Relaxed structures: Fm-3m RbF(100) on Fd-3m CoAl2O4(100)

2 cells of RbF(100) on 1 of CoAl2O4(100), with [010] along [011]; the film is strained by +2.1% and +2.1% in the plane and −0.6% along its normal. The learned potential PET-MAD placed the film on the substrate, for up to three pairs of terminations. DFT then relaxed up to 6 Å on each side of the interface, with the rest of the substrate held and the rest of the film rigid, and the same atoms of each slab alone.

The interface (18 Al, 9 Co, 14 F, 36 O and 14 Rb atoms), relaxed in r2SCAN+rVV10:
91
Lattice="5.7049 0 0 0 5.7049 0 0 0 51.2" pbc="T T F"
O 1.255 5.503 6.685
O 4.094 4.053 7.205
Al 5.629 4.783 7.352
Co 2.711 5.496 7.844
O 5.605 1.723 8.86
Al 4.186 2.963 8.899
O 2.789 1.593 9.014
O 0.092 4.169 9.028
Al 1.335 2.791 9.25
O 2.704 4.104 9.263
Co 5.703 0.186 10.069
O 4.094 2.85 10.919
Al 2.879 1.41 11.058
O 1.567 2.779 11.058
Al 2.834 4.267 11.096
O 1.576 0.01 11.191
O 4.118 0 11.178
Co 5.632 2.852 12.101
O 2.852 1.263 12.979
O 2.852 4.442 12.979
Al 1.426 0 13.094
Al 4.279 0 13.094
O 0 1.263 13.21
O 0 4.442 13.21
Co 2.852 2.852 14.103
O 1.263 0 14.996
O 4.442 0 14.996
Al 0 1.426 15.111
Al 0 4.279 15.111
O 1.263 2.852 15.227
O 4.442 2.852 15.227
Co 2.852 0 16.12
O 0 1.59 17.013
O 0 4.115 17.013
Al 1.426 2.852 17.128
Al 4.279 2.852 17.128
O 2.852 1.59 17.244
O 2.852 4.115 17.244
Co 0 0 18.137
O 1.59 2.852 19.03
O 4.115 2.852 19.03
Al 2.852 1.426 19.145
Al 2.852 4.279 19.145
O 1.59 0 19.261
O 4.115 0 19.261
Co 0 2.854 20.126
O 2.849 1.274 21.062
O 2.849 4.431 21.061
Al 1.439 0.001 21.159
O 5.686 1.251 21.224
O 5.689 4.455 21.229
Al 4.254 5.704 21.177
Co 2.803 2.853 22.26
O 1.245 0.003 23.084
O 4.483 0.002 23.106
Al 0.018 1.449 23.053
Al 0.027 4.258 23.062
O 1.15 2.848 23.212
O 4.459 2.858 23.392
Co 2.79 0.015 24.406
Al 3.819 2.878 25.129
O 2.949 4.262 25.536
O 3.102 1.422 25.577
F 5.359 2.994 25.898
Rb 1.58 2.835 27.605
Rb 4.23 5.657 27.566
F 1.25 0.007 28.078
F 1.47 2.846 30.602
Rb 1.415 5.696 30.638
F 4.252 5.693 30.592
Rb 4.316 2.84 30.678
Rb 1.443 2.843 33.4
F 4.295 2.843 33.4
F 1.443 5.695 33.4
Rb 4.295 5.695 33.4
F 1.443 2.843 36.177
Rb 4.295 2.843 36.177
Rb 1.443 5.695 36.177
F 4.295 5.695 36.177
Rb 1.443 2.843 38.954
F 4.295 2.843 38.954
F 1.443 5.695 38.954
Rb 4.295 5.695 38.954
Rb 4.305 2.852 41.73
Rb 1.453 5.704 41.73
F 1.439 2.845 41.759
F 4.291 5.697 41.759
Rb 1.442 2.843 44.512
F 4.294 2.841 44.464
F 1.441 5.694 44.464
Rb 4.295 5.696 44.512

The strained slab of Fm-3m RbF(100) alone (14 F and 14 Rb atoms), relaxed in r2SCAN+rVV10:
28
Lattice="5.7049 0 0 0 5.7049 0 0 0 30.24" pbc="T T F"
Rb 1.445 2.845 6.783
F 4.297 2.844 6.833
F 1.444 5.697 6.833
Rb 4.297 5.697 6.783
F 1.444 2.845 9.542
F 4.296 5.697 9.542
Rb 4.298 2.845 9.571
Rb 1.446 5.697 9.571
Rb 1.447 2.844 12.344
F 4.299 2.844 12.344
F 1.447 5.696 12.344
Rb 4.299 5.696 12.344
F 1.447 2.844 15.122
Rb 4.299 2.844 15.122
Rb 1.447 5.696 15.122
F 4.299 5.696 15.122
Rb 1.447 2.844 17.899
F 4.299 2.844 17.899
F 1.447 5.696 17.899
Rb 4.299 5.696 17.899
Rb 1.457 0 20.675
F 1.443 2.846 20.704
Rb 4.309 2.853 20.675
F 4.295 5.698 20.704
F 4.298 2.842 23.408
F 1.445 5.694 23.408
Rb 1.446 2.844 23.457
Rb 4.298 5.697 23.457

The interface (18 Al, 9 Co, 14 F, 36 O and 14 Rb atoms), relaxed in r2SCAN+rVV10:
91
Lattice="5.7049 0 0 0 5.7049 0 0 0 51.2" pbc="T T F"
O 1.215 5.287 6.848
O 4.208 3.502 7.337
Al 5.591 4.462 7.426
Co 2.369 5.655 8.237
O 5.655 1.711 9.146
Al 4.192 2.875 9.059
O 0.076 4.184 9.201
O 2.759 1.579 9.268
O 2.737 4.114 9.424
Al 1.321 2.836 9.487
Co 5.692 0.146 10.268
O 4.084 2.843 11.129
Al 2.868 1.418 11.289
O 1.577 2.819 11.274
Al 2.855 4.276 11.289
O 1.582 0.011 11.397
O 4.117 0.002 11.388
Co 5.626 2.852 12.305
O 2.852 1.263 13.186
O 2.852 4.442 13.186
Al 1.426 0 13.302
Al 4.279 0 13.302
O 0 1.263 13.417
O 0 4.442 13.417
Co 2.852 2.852 14.31
O 1.263 0 15.203
O 4.442 0 15.203
Al 0 1.426 15.319
Al 0 4.279 15.319
O 1.263 2.852 15.434
O 4.442 2.852 15.434
Co 2.852 0 16.327
O 0 1.59 17.22
O 0 4.115 17.22
Al 1.426 2.852 17.336
Al 4.279 2.852 17.336
O 2.852 1.59 17.451
O 2.852 4.115 17.451
Co 0 0 18.344
O 1.59 2.852 19.237
O 4.115 2.852 19.237
Al 2.852 1.426 19.353
Al 2.852 4.279 19.353
O 1.59 0 19.468
O 4.115 0 19.468
Co 0.002 2.773 20.353
O 2.848 1.273 21.274
O 2.845 4.433 21.263
Al 1.425 0.014 21.36
Al 4.27 0.009 21.365
O 0 4.434 21.376
O 5.697 1.229 21.535
Co 2.807 2.85 22.467
Al 0.005 4.16 23.159
O 1.253 5.611 23.317
O 4.435 5.595 23.253
O 1.177 2.829 23.462
Al 0.017 1.362 23.568
O 4.445 2.869 23.586
Co 2.848 5.164 24.294
O 5.379 1.357 25.342
Al 4.296 2.683 25.506
O 3.242 4.042 25.645
F 4.39 2.633 27.334
Rb 1.513 2.753 27.568
Rb 4.514 5.567 27.672
F 1.634 5.685 27.916
Rb 4.395 2.732 30.442
F 1.537 2.763 30.419
Rb 1.578 5.607 30.512
F 4.432 5.585 30.481
Rb 1.556 2.744 33.24
F 4.409 2.744 33.24
F 1.556 5.596 33.24
Rb 4.409 5.596 33.24
F 1.556 2.744 36.017
Rb 4.409 2.744 36.017
Rb 1.556 5.596 36.017
F 4.409 5.596 36.017
Rb 1.556 2.744 38.795
F 4.409 2.744 38.795
F 1.556 5.596 38.795
Rb 4.409 5.596 38.795
F 1.552 2.746 41.6
Rb 4.419 2.753 41.571
Rb 1.567 5.605 41.571
F 4.405 5.598 41.6
F 4.407 2.742 44.304
F 1.555 5.595 44.304
Rb 1.556 2.744 44.353
Rb 4.408 5.597 44.353
